Relaxed structures from a DFT study of these cases:
- MoO2Cl2 adsorbed on a full inhibitor layer of butylphosphonic acid (bound by BuPO3H2 + OH* → PC4H10O3* + H2O; 4.7 per nm²) on amorphous Ta2O5 with 4.7 OH per nm²
- the reaction [C4H9O3P]H* + MoO2Cl2 → [C4H9O3P]MoO2Cl* + HCl at a full inhibitor layer of butylphosphonic acid (bound by BuPO3H2 + OH* → PC4H10O3* + H2O; 4.7 per nm²) on amorphous Ta2O5 with 4.7 OH per nm²
- MoO2Cl2 adsorbed on a full inhibitor layer of butylphosphonic acid (bound by BuPO3H2 + OH* → PC4H10O3* + H2O; 4.7 per nm²), less one molecule per cell, on amorphous Ta2O5 with 4.7 OH per nm²
- the reaction O-H* + MoO2Cl2 → O-MoO2Cl* + HCl at a full inhibitor layer of butylphosphonic acid (bound by BuPO3H2 + OH* → PC4H10O3* + H2O; 4.7 per nm²), less one molecule per cell, on amorphous Ta2O5 with 4.7 OH per nm²
- the reaction O-H* + MoO2Cl2 → O-MoOCl2(OH)* at a full inhibitor layer of butylphosphonic acid (bound by BuPO3H2 + OH* → PC4H10O3* + H2O; 4.7 per nm²), less one molecule per cell, on amorphous Ta2O5 with 4.7 OH per nm²

They can include metastable forms and reference structures, such as a clean host or a free molecule. Learned potentials proposed many of the starting structures, and made any amorphous part.

A slab (C24Cl2H66MoO80P6Ta24), relaxed in r2SCAN+rVV10 with the first 49 atoms held:
203
Lattice="11.1278 0 0 -0.443 11.4116 0 0 0 32.5" pbc="T T F"
H 3.724 9.519 6
H 2.882 7.387 6.176
O 2.842 9.295 6.318
O 2.924 6.495 6.567
H 0.595 9.244 6.573
H 1.854 0.684 7.546
O 0.745 9.534 7.479
H 6.773 5.905 7.679
O 9.882 7.999 7.74
O 7.698 6.181 7.752
O 4.599 10.291 7.785
O 2.536 0.328 8.125
O 4.84 5.154 8.054
Ta 2.679 9.712 8.248
Ta 3.183 6.081 8.387
O 7.596 0.341 8.471
O 9.711 10.951 8.577
H 5.228 4.593 8.747
O 1.61 5.16 8.701
O 10.525 2.332 8.774
O 10.202 5.142 8.752
Ta 9.133 6.652 8.841
O 3.209 7.957 8.753
Ta 5.841 0.005 9.033
O 1.934 2.64 8.963
Ta 10.502 9.309 9.037
O 4.866 1.625 9.154
Ta 9.224 1.087 9.33
Ta 0.371 3.85 9.551
O 7.918 2.576 9.663
O 1.227 9.525 9.707
Ta 3.028 1.444 9.814
O 8.508 8.423 9.819
O 3.427 10.754 9.916
O -0.254 7.551 10.129
O 3.652 5.793 10.381
O 8.093 5.995 10.474
O 5.946 4.169 10.618
O 5.814 10.594 10.649
Ta 7.89 4.029 10.814
O 9.86 3.814 10.904
O 9.649 0.663 11.041
O 5.704 8.032 10.97
O 10.435 9.963 11.014
O 1.763 1.004 11.234
O 3.557 2.826 11.165
O 1.224 3.877 11.188
Ta 7.494 7.897 11.373
O 2.809 8.551 11.393
Ta 0.794 8.445 11.533
Ta 4.302 4.597 11.568
Ta 4.346 9.542 11.611
Ta -0.264 11.366 12.27
O 1.309 6.798 12.406
O -0.073 1.979 12.531
O 10.041 7.964 12.531
O 8.033 3.666 12.621
O 7.599 9.346 12.613
Ta 1.984 2.603 12.681
O 3.741 11.01 12.692
O 0.876 9.873 12.819
O 7.714 6.703 12.941
Ta 10.057 3.501 13.006
O 2.876 4.608 12.97
O 5.402 5.299 12.983
O 10.493 5.348 13.189
O 4.856 8.726 13.297
O 9.508 11.115 13.538
O 1.619 0.784 13.707
O 3.568 2.191 13.651
O 0.862 3.677 13.884
Ta 1.409 5.67 13.908
Ta 9.674 6.991 14.05
Ta 3.441 0.342 14.309
Ta 6.649 5.716 14.311
Ta 8.199 10.015 14.335
O 2.906 6.849 14.564
O 9.366 3.058 14.68
O 0.201 7.064 14.828
Ta 4.058 8.207 14.925
O 8.538 5.552 14.974
O 8.668 8.363 15.028
O 3.136 9.828 14.979
O 5.134 0.908 15.155
O 5.834 7.101 15.231
O 6.615 10.524 15.185
O 6.584 4.161 15.422
O 1.359 5.071 15.917
O 7.62 1.87 16.005
O 9.161 10.824 16.003
O 2.76 0.665 16.244
Ta 8.321 3.726 16.176
Ta 6.415 0.527 16.433
O 10.201 4.225 16.773
H 6.51 7.542 16.758
O 4.211 8.138 16.927
P 0.382 4.944 17.078
O 7.861 5.331 17.427
O 4.338 11.034 17.409
P 8.819 10.626 17.472
P 3.34 0.143 17.562
O 6.974 7.67 17.63
H 8.374 8.544 17.632
O -0.029 6.338 17.654
H 0.713 7.013 17.699
O 7.345 10.969 17.737
H 0.195 0.227 17.935
H 1.11 2.937 17.888
O 9.101 9.15 17.914
H 1.875 9.514 17.937
O 1.908 8.026 17.979
O 6.116 1.679 18.117
P 3.374 7.706 18.146
O 8.267 2.982 18.181
O 1.943 10.503 18.188
C 1.173 3.941 18.319
H 2.227 4.215 18.365
O 3.507 6.16 18.355
P 7.247 6.3 18.391
C 10.393 0.142 18.504
H 3.851 2.277 18.495
H 9.991 1.154 18.627
H 4.466 5.924 18.551
C 3.289 1.403 18.827
H 2.244 1.699 18.92
P 7.097 2.441 19.008
O 5.943 5.81 19
H 9.334 7.036 19.229
H 4.307 9.558 19.279
H 6.117 4.458 19.417
H 10.554 4.017 19.595
C 4.125 8.517 19.555
H -0.385 9.918 19.639
C 0.518 4.007 19.7
C 8.398 6.709 19.689
H 5.108 8.051 19.669
O 6.309 3.518 19.801
C 10.215 10.853 19.843
H 8.232 0.578 19.981
H 4.86 0.615 20.063
H 0.658 6.129 20.062
C 3.807 0.886 20.169
H 0.763 3.088 20.244
H 8.605 5.752 20.186
H 7.591 8.653 20.177
H 1.266 0.589 20.284
H 9.273 10.566 20.323
C 7.674 1.429 20.366
H 2.836 11.377 20.441
C 0.981 5.197 20.535
H 2.076 5.219 20.528
C 7.856 7.723 20.693
C 0.356 0.284 20.799
H 6.766 1.024 20.824
C 3.327 8.405 20.85
H 2.403 8.985 20.756
H 10.945 1.202 21.046
H 9.411 2.564 20.961
H 4.143 2.836 20.979
H 3.018 7.367 21.017
H 6.929 7.333 21.126
C 3.637 1.915 21.278
H 2.573 2.162 21.379
C 8.466 2.229 21.4
H 9.731 8.508 21.387
H 7.917 3.138 21.658
C 8.844 8.027 21.812
H 0.844 10.046 21.843
H 4.46 9.922 21.871
H 10.51 5.05 22
C 0.473 5.13 21.967
C 4.139 8.889 22.047
H 5.062 8.299 22.106
C 0.28 10.953 22.074
H 9.184 7.089 22.258
H 9.188 0.468 22.4
Cl 4.335 5.205 22.387
H 0.88 4.258 22.487
H 0.757 6.019 22.536
H 7.823 9.832 22.45
H 5.259 1.285 22.58
C 4.175 1.431 22.616
H 10.52 10.648 22.632
H 1.335 0.159 22.735
C 8.737 1.427 22.667
O 7.531 5.323 22.839
H 3.728 0.474 22.899
C 8.217 8.907 22.883
H 7.782 1.188 23.15
H 10.629 2.339 23.194
H 3.965 2.144 23.416
H 7.383 8.396 23.368
C 3.387 8.792 23.366
H 2.498 9.426 23.362
C 9.646 2.164 23.639
H 3.056 7.766 23.55
Mo 6.12 5.212 23.742
H 8.933 9.179 23.661
H 9.232 3.141 23.903
H 4.013 9.095 24.207
H 9.791 1.598 24.561
O 6.056 6.58 24.708
Cl 6.244 3.389 25.051

A slab (C24Cl2H66MoO80P6Ta24), relaxed in r2SCAN+rVV10 with the first 49 atoms held:
203
Lattice="11.1278 0 0 -0.443 11.4116 0 0 0 32.5" pbc="T T F"
H 3.724 9.519 6
H 2.882 7.387 6.176
O 2.842 9.295 6.318
O 2.924 6.495 6.567
H 0.595 9.244 6.573
H 1.854 0.684 7.546
O 0.745 9.534 7.479
H 6.773 5.905 7.679
O 9.882 7.999 7.74
O 7.698 6.181 7.752
O 4.599 10.291 7.785
O 2.536 0.328 8.125
O 4.84 5.154 8.054
Ta 2.679 9.712 8.248
Ta 3.183 6.081 8.387
O 7.596 0.341 8.471
O 9.711 10.951 8.577
H 5.228 4.593 8.747
O 1.61 5.16 8.701
O 10.525 2.332 8.774
O 10.202 5.142 8.752
Ta 9.133 6.652 8.841
O 3.209 7.957 8.753
Ta 5.841 0.005 9.033
O 1.934 2.64 8.963
Ta 10.502 9.309 9.037
O 4.866 1.625 9.154
Ta 9.224 1.087 9.33
Ta 0.371 3.85 9.551
O 7.918 2.576 9.663
O 1.227 9.525 9.707
Ta 3.028 1.444 9.814
O 8.508 8.423 9.819
O 3.427 10.754 9.916
O -0.254 7.551 10.129
O 3.652 5.793 10.381
O 8.093 5.995 10.474
O 5.946 4.169 10.618
O 5.814 10.594 10.649
Ta 7.89 4.029 10.814
O 9.86 3.814 10.904
O 9.649 0.663 11.041
O 5.704 8.032 10.97
O 10.435 9.963 11.014
O 1.763 1.004 11.234
O 3.557 2.826 11.165
O 1.224 3.877 11.188
Ta 7.494 7.897 11.373
O 2.809 8.551 11.393
Ta 0.796 8.447 11.532
Ta 4.302 4.597 11.567
Ta 4.348 9.541 11.612
Ta -0.265 11.367 12.27
O 1.309 6.799 12.407
O -0.071 1.979 12.531
O 10.035 7.964 12.529
O 8.035 3.667 12.621
O 7.596 9.347 12.612
Ta 1.986 2.604 12.684
O 3.743 11.009 12.693
O 0.875 9.873 12.82
O 7.709 6.703 12.94
Ta 10.06 3.502 13.003
O 2.875 4.607 12.97
O 5.398 5.301 12.983
O 10.494 5.349 13.193
O 4.857 8.725 13.298
O 9.508 11.114 13.538
O 1.62 0.784 13.708
O 3.569 2.19 13.653
O 0.864 3.677 13.886
Ta 1.41 5.672 13.909
Ta 9.673 6.993 14.049
Ta 3.44 0.339 14.309
Ta 6.647 5.714 14.31
Ta 8.197 10.014 14.335
O 2.907 6.849 14.568
O 9.37 3.054 14.676
O 0.199 7.071 14.827
Ta 4.061 8.207 14.926
O 8.534 5.552 14.975
O 8.661 8.36 15.026
O 3.137 9.827 14.978
O 5.129 0.906 15.162
O 5.831 7.096 15.237
O 6.613 10.522 15.187
O 6.585 4.15 15.407
O 1.358 5.085 15.918
O 7.621 1.865 15.996
O 9.161 10.812 16.002
O 2.755 0.649 16.244
Ta 8.32 3.723 16.165
Ta 6.417 0.526 16.434
O 10.192 4.252 16.761
H 6.507 7.537 16.751
O 4.219 8.158 16.931
P 0.375 4.962 17.075
O 7.829 5.309 17.428
O 4.343 11.048 17.425
P 8.821 10.62 17.472
P 3.346 0.159 17.57
O 6.97 7.66 17.625
H 8.378 8.537 17.637
O -0.028 6.355 17.66
H 0.711 7.033 17.695
O 7.349 10.97 17.738
H 0.201 0.219 17.909
H 1.078 2.947 17.872
O 9.1 9.146 17.923
O 1.903 8.052 17.955
H 1.878 9.547 17.957
O 6.135 1.686 18.118
P 3.364 7.716 18.134
O 8.302 2.965 18.169
O 1.96 10.529 18.229
C 1.151 3.946 18.312
O 3.484 6.166 18.323
H 3.845 2.324 18.418
H 2.207 4.209 18.366
P 7.221 6.287 18.385
C 10.406 0.138 18.49
H 4.44 5.923 18.525
H 10.01 1.151 18.613
C 3.291 1.462 18.789
H 2.243 1.754 18.865
P 7.131 2.437 19.003
O 5.913 5.805 18.99
H 9.309 7.015 19.227
H 6.124 4.442 19.41
H 4.172 9.569 19.356
H 10.527 4.071 19.579
C 4.083 8.502 19.573
H -0.341 9.926 19.622
C 0.489 4.008 19.69
C 8.375 6.682 19.687
H 5.102 8.113 19.656
O 6.36 3.52 19.803
C 10.248 10.855 19.828
H 8.294 0.59 19.967
H 4.869 0.785 20.078
H 0.745 6.112 20.089
H 1.265 0.653 20.233
C 3.806 1.021 20.158
H 0.685 3.066 20.213
H 8.586 5.72 20.172
H 7.546 8.613 20.2
H 9.314 10.556 20.317
C 7.704 1.416 20.358
H 3.307 0.094 20.462
H 2.094 5.11 20.578
C 0.999 5.154 20.555
C 7.842 7.686 20.707
C 0.385 0.303 20.772
H 6.799 0.971 20.786
H 2.287 8.651 20.754
H 4.005 3.033 20.867
C 3.3 8.246 20.857
H 10.946 1.195 21.049
H 9.393 2.59 21.022
H 3.18 7.169 21.01
C 3.581 2.089 21.22
H 6.932 7.28 21.165
H 2.504 2.256 21.34
H 9.722 8.505 21.345
C 8.456 2.201 21.434
H 7.87 3.079 21.723
C 8.858 8.008 21.796
H 0.994 10.104 21.755
H 4.066 9.939 21.94
C 0.452 5.093 21.973
H 10.486 5.074 21.979
C 0.383 10.97 22.022
H 5.013 8.481 22.131
C 3.984 8.855 22.077
H 9.229 7.077 22.231
Cl 4.935 5.266 22.301
H 9.199 0.409 22.359
H 5.287 1.676 22.494
H 0.795 4.191 22.487
H 7.824 9.794 22.468
C 4.195 1.717 22.561
H 0.77 5.955 22.565
H 10.656 10.603 22.595
H 1.42 0.195 22.681
C 8.741 1.352 22.668
H 3.849 0.736 22.897
C 8.251 8.878 22.887
H 7.79 1.083 23.143
H 10.635 2.233 23.233
H 3.939 2.441 23.336
O 7.977 5.33 23.358
H 7.442 8.353 23.403
C 3.258 8.545 23.378
H 2.234 8.925 23.36
H 3.203 7.466 23.544
H 8.987 9.164 23.64
C 9.648 2.053 23.668
H 9.242 3.024 23.961
Mo 6.421 5.196 23.976
H 3.764 8.987 24.237
H 9.784 1.456 24.571
O 6.178 6.515 24.982
Cl 6.288 3.302 25.179

A slab (C24Cl2H66MoO80P6Ta24), relaxed in r2SCAN+rVV10 with the first 49 atoms held:
203
Lattice="11.1278 0 0 -0.443 11.4116 0 0 0 32.5" pbc="T T F"
H 3.724 9.519 6
H 2.882 7.387 6.176
O 2.842 9.295 6.318
O 2.924 6.495 6.567
H 0.595 9.244 6.573
H 1.854 0.684 7.546
O 0.745 9.534 7.479
H 6.773 5.905 7.679
O 9.882 7.999 7.74
O 7.698 6.181 7.752
O 4.599 10.291 7.785
O 2.536 0.328 8.125
O 4.84 5.154 8.054
Ta 2.679 9.712 8.248
Ta 3.183 6.081 8.387
O 7.596 0.341 8.471
O 9.711 10.951 8.577
H 5.228 4.593 8.747
O 1.61 5.16 8.701
O 10.525 2.332 8.774
O 10.202 5.142 8.752
Ta 9.133 6.652 8.841
O 3.209 7.957 8.753
Ta 5.841 0.005 9.033
O 1.934 2.64 8.963
Ta 10.502 9.309 9.037
O 4.866 1.625 9.154
Ta 9.224 1.087 9.33
Ta 0.371 3.85 9.551
O 7.918 2.576 9.663
O 1.227 9.525 9.707
Ta 3.028 1.444 9.814
O 8.508 8.423 9.819
O 3.427 10.754 9.916
O -0.254 7.551 10.129
O 3.652 5.793 10.381
O 8.093 5.995 10.474
O 5.946 4.169 10.618
O 5.814 10.594 10.649
Ta 7.89 4.029 10.814
O 9.86 3.814 10.904
O 9.649 0.663 11.041
O 5.704 8.032 10.97
O 10.435 9.963 11.014
O 1.763 1.004 11.234
O 3.557 2.826 11.165
O 1.224 3.877 11.188
Ta 7.494 7.897 11.373
O 2.809 8.551 11.393
Ta 0.795 8.447 11.532
Ta 4.302 4.597 11.567
Ta 4.347 9.541 11.611
Ta -0.265 11.367 12.27
O 1.31 6.798 12.405
O -0.073 1.979 12.53
O 10.04 7.965 12.53
O 8.034 3.666 12.621
O 7.598 9.346 12.613
Ta 1.985 2.604 12.682
O 3.74 11.009 12.692
O 0.876 9.874 12.819
O 7.713 6.703 12.94
Ta 10.058 3.502 13.005
O 2.876 4.608 12.971
O 5.401 5.302 12.982
O 10.493 5.349 13.19
O 4.855 8.723 13.297
O 9.507 11.115 13.537
O 1.62 0.784 13.707
O 3.569 2.19 13.65
O 0.863 3.677 13.883
Ta 1.409 5.671 13.907
Ta 9.674 6.992 14.05
Ta 3.441 0.34 14.309
Ta 6.65 5.715 14.31
Ta 8.198 10.014 14.335
O 2.906 6.849 14.564
O 9.368 3.058 14.68
O 0.201 7.067 14.827
Ta 4.06 8.206 14.925
O 8.537 5.552 14.975
O 8.665 8.362 15.028
O 3.138 9.827 14.98
O 5.134 0.908 15.157
O 5.835 7.099 15.233
O 6.613 10.522 15.185
O 6.585 4.153 15.409
O 1.356 5.074 15.917
O 7.622 1.866 16.004
O 9.16 10.822 16.003
O 2.759 0.663 16.244
Ta 8.318 3.724 16.172
Ta 6.415 0.526 16.433
O 10.196 4.234 16.776
H 6.513 7.538 16.754
O 4.213 8.137 16.93
P 0.38 4.949 17.078
O 7.837 5.32 17.423
O 4.338 11.036 17.411
P 8.819 10.625 17.472
P 3.34 0.144 17.564
O 6.977 7.667 17.626
H 8.382 8.54 17.628
O -0.026 6.345 17.655
H 0.717 7.017 17.703
O 7.345 10.966 17.738
H 0.197 0.224 17.932
H 1.122 2.944 17.876
O 9.105 9.149 17.914
H 1.878 9.516 17.945
O 1.912 8.031 17.987
O 6.116 1.681 18.116
O 8.271 2.979 18.18
P 3.378 7.71 18.152
O 1.944 10.507 18.194
C 1.172 3.945 18.316
H 2.223 4.229 18.371
O 3.508 6.164 18.366
P 7.244 6.298 18.39
C 10.395 0.141 18.502
H 3.851 2.282 18.487
H 9.996 1.153 18.625
H 4.467 5.929 18.564
C 3.289 1.41 18.822
H 2.243 1.706 18.914
P 7.1 2.441 19.007
O 5.944 5.819 19.016
H 9.343 7.02 19.212
H 4.318 9.564 19.276
H 6.12 4.459 19.422
H 10.543 3.991 19.58
C 4.133 8.524 19.556
H -0.374 9.921 19.638
C 0.507 3.993 19.693
C 8.409 6.698 19.678
H 5.114 8.055 19.671
O 6.312 3.518 19.8
C 10.219 10.853 19.841
H 8.244 0.584 19.976
H 4.859 0.63 20.065
H 0.617 6.113 20.08
C 3.805 0.901 20.168
H 0.758 3.072 20.23
H 8.614 5.74 20.173
H 7.622 8.648 20.177
H 1.26 0.604 20.284
H 9.278 10.559 20.32
C 7.675 1.426 20.364
H 2.834 11.393 20.444
C 0.95 5.18 20.543
H 2.044 5.217 20.542
C 7.882 7.713 20.689
C 0.353 0.29 20.799
H 6.767 1.007 20.811
H 2.419 9.01 20.761
C 3.337 8.422 20.854
H 10.933 1.203 21.046
H 9.399 2.567 20.987
H 4.138 2.855 20.969
H 3.019 7.387 21.024
H 6.952 7.331 21.125
C 3.633 1.935 21.271
H 2.569 2.181 21.37
C 8.451 2.223 21.413
H 9.77 8.474 21.376
H 7.894 3.126 21.672
C 8.878 8.004 21.803
H 0.852 10.057 21.843
H 4.486 9.932 21.867
H 10.474 4.992 21.998
C 0.436 5.087 21.972
C 4.156 8.902 22.047
H 5.073 8.304 22.107
C 0.283 10.961 22.074
H 9.207 7.061 22.248
H 9.17 0.457 22.406
Cl 4.328 5.22 22.398
H 7.887 9.824 22.447
H 0.852 4.212 22.481
H 5.257 1.319 22.578
C 4.172 1.458 22.612
H 0.705 5.971 22.555
H 10.525 10.651 22.633
H 1.335 0.17 22.734
C 8.713 1.412 22.676
H 3.73 0.499 22.897
O 7.525 5.312 22.85
C 8.266 8.892 22.877
H 7.753 1.165 23.146
H 10.599 2.311 23.237
H 3.955 2.171 23.409
H 7.423 8.394 23.361
C 3.405 8.817 23.368
H 2.517 9.453 23.36
H 3.073 7.794 23.562
C 9.607 2.144 23.664
H 8.986 9.15 23.656
Mo 6.113 5.226 23.754
H 9.195 3.124 23.919
H 4.033 9.127 24.205
H 9.732 1.579 24.589
O 6.06 6.604 24.709
Cl 6.212 3.412 25.077

A slab (C24H66O78P6Ta24), relaxed in r2SCAN+rVV10 with the first 49 atoms held:
198
Lattice="11.1278 0 0 -0.443 11.4116 0 0 0 32.5" pbc="T T F"
H 3.724 9.519 6
H 2.882 7.387 6.176
O 2.842 9.295 6.318
O 2.924 6.495 6.567
H 0.595 9.244 6.573
H 1.854 0.684 7.546
O 0.745 9.534 7.479
H 6.773 5.905 7.679
O 9.882 7.999 7.74
O 7.698 6.181 7.752
O 4.599 10.291 7.785
O 2.536 0.328 8.125
O 4.84 5.154 8.054
Ta 2.679 9.712 8.248
Ta 3.183 6.081 8.387
O 7.596 0.341 8.471
O 9.711 10.951 8.577
H 5.228 4.593 8.747
O 1.61 5.16 8.701
O 10.525 2.332 8.774
O 10.202 5.142 8.752
Ta 9.133 6.652 8.841
O 3.209 7.957 8.753
Ta 5.841 0.005 9.033
O 1.934 2.64 8.963
Ta 10.502 9.309 9.037
O 4.866 1.625 9.154
Ta 9.224 1.087 9.33
Ta 0.371 3.85 9.551
O 7.918 2.576 9.663
O 1.227 9.525 9.707
Ta 3.028 1.444 9.814
O 8.508 8.423 9.819
O 3.427 10.754 9.916
O -0.254 7.551 10.129
O 3.652 5.793 10.381
O 8.093 5.995 10.474
O 5.946 4.169 10.618
O 5.814 10.594 10.649
Ta 7.89 4.029 10.814
O 9.86 3.814 10.904
O 9.649 0.663 11.041
O 5.704 8.032 10.97
O 10.435 9.963 11.014
O 1.763 1.004 11.234
O 3.557 2.826 11.165
O 1.224 3.877 11.188
Ta 7.494 7.897 11.373
O 2.809 8.551 11.393
Ta 0.795 8.446 11.532
Ta 4.302 4.598 11.567
Ta 4.347 9.542 11.612
Ta -0.265 11.366 12.272
O 1.31 6.799 12.406
O -0.069 1.978 12.53
O 10.036 7.964 12.528
O 8.037 3.666 12.62
O 7.596 9.347 12.612
Ta 1.988 2.602 12.684
O 3.742 11.009 12.695
O 0.876 9.873 12.82
O 7.71 6.702 12.939
Ta 10.063 3.502 12.998
O 2.877 4.608 12.971
O 5.398 5.309 12.977
O 10.493 5.349 13.191
O 4.858 8.725 13.299
O 9.509 11.114 13.542
O 1.62 0.783 13.709
O 3.57 2.188 13.654
O 0.865 3.678 13.885
Ta 1.41 5.673 13.908
Ta 9.671 6.991 14.048
Ta 3.44 0.336 14.314
Ta 6.646 5.712 14.309
Ta 8.197 10.012 14.335
O 2.906 6.85 14.566
O 9.377 3.052 14.673
O 0.198 7.071 14.823
Ta 4.06 8.207 14.925
O 8.53 5.555 14.977
O 8.652 8.354 15.022
O 3.135 9.826 14.974
O 5.129 0.901 15.166
O 5.823 7.089 15.243
O 6.615 10.524 15.187
O 6.587 4.138 15.383
O 1.358 5.089 15.919
O 7.623 1.861 15.98
O 9.169 10.788 16.01
Ta 8.323 3.714 16.156
O 2.757 0.64 16.252
Ta 6.421 0.528 16.436
O 10.182 4.282 16.744
H 6.478 7.507 16.751
O 4.211 8.177 16.934
P 0.368 4.978 17.071
O 7.788 5.268 17.431
O 4.352 11.069 17.446
P 8.818 10.59 17.477
P 3.355 0.181 17.585
O 6.938 7.624 17.63
H 8.326 8.511 17.644
O -0.025 6.371 17.658
H 0.715 7.05 17.697
O 7.352 10.967 17.736
H 1.071 2.956 17.84
H 0.21 0.166 17.91
O 9.062 9.109 17.922
O 1.897 8.076 17.961
H 1.89 9.574 17.989
O 6.161 1.711 18.114
P 3.354 7.716 18.128
O 8.36 2.927 18.153
H 3.819 2.378 18.344
C 1.121 3.945 18.306
O 3.454 6.163 18.282
O 1.979 10.555 18.266
H 2.172 4.218 18.395
P 7.174 6.247 18.387
C 10.423 0.077 18.502
H 4.404 5.901 18.497
H 10.038 1.091 18.651
C 3.293 1.52 18.765
H 2.239 1.79 18.841
P 7.19 2.418 19
O 5.862 5.759 18.976
H 9.253 6.98 19.247
H 6.144 4.396 19.423
H 10.46 3.986 19.522
H 3.981 9.55 19.466
H 5.142 8.242 19.57
C 4.073 8.468 19.585
H -0.314 9.839 19.59
C 0.419 3.964 19.665
C 8.321 6.627 19.698
O 6.468 3.513 19.832
C 10.286 10.768 19.823
H 8.329 0.538 19.929
H 4.898 0.938 20.063
C 3.837 1.173 20.149
H 0.558 6.067 20.115
H 1.304 0.574 20.211
H 0.637 3.021 20.179
H 8.541 5.654 20.156
C 7.744 1.358 20.335
H 7.546 8.559 20.266
H 9.359 10.465 20.326
H 3.349 0.269 20.53
C 0.862 5.115 20.561
H 1.956 5.134 20.596
H 6.831 0.909 20.739
H 4.005 3.245 20.695
C 7.777 7.599 20.742
C 0.448 0.194 20.767
H 2.334 8.094 20.812
C 3.424 7.99 20.882
H 3.62 6.92 21.015
H 11.01 1.068 21.098
C 3.629 2.317 21.137
H 9.433 2.497 21.058
H 6.833 7.209 21.141
H 2.553 2.461 21.296
C 8.49 2.098 21.447
H 9.681 8.257 21.489
H 1.111 9.97 21.647
H 7.902 2.962 21.771
C 8.755 7.826 21.888
H 10.342 4.909 21.959
C 0.305 4.989 21.97
H 3.736 9.825 21.962
C 0.497 10.815 21.97
C 3.932 8.755 22.1
H 5.022 8.653 22.16
H 9.263 0.283 22.303
H 5.403 2 22.336
H 9.031 6.861 22.325
C 4.321 2.074 22.47
H 0.69 4.091 22.463
H 7.834 9.678 22.536
H 1.545 0.023 22.637
C 8.762 1.194 22.643
H 0.57 5.848 22.59
H -0.336 10.414 22.554
H 3.978 1.143 22.931
C 8.171 8.73 22.963
H 7.804 0.871 23.069
H 4.131 2.888 23.174
H 10.593 2.132 23.316
C 3.291 8.273 23.393
H 7.305 8.261 23.437
H 2.207 8.409 23.363
H 3.487 7.21 23.554
C 9.609 1.869 23.711
H 8.897 8.955 23.746
H 9.139 2.791 24.063
H 3.67 8.817 24.26
H 9.759 1.218 24.573
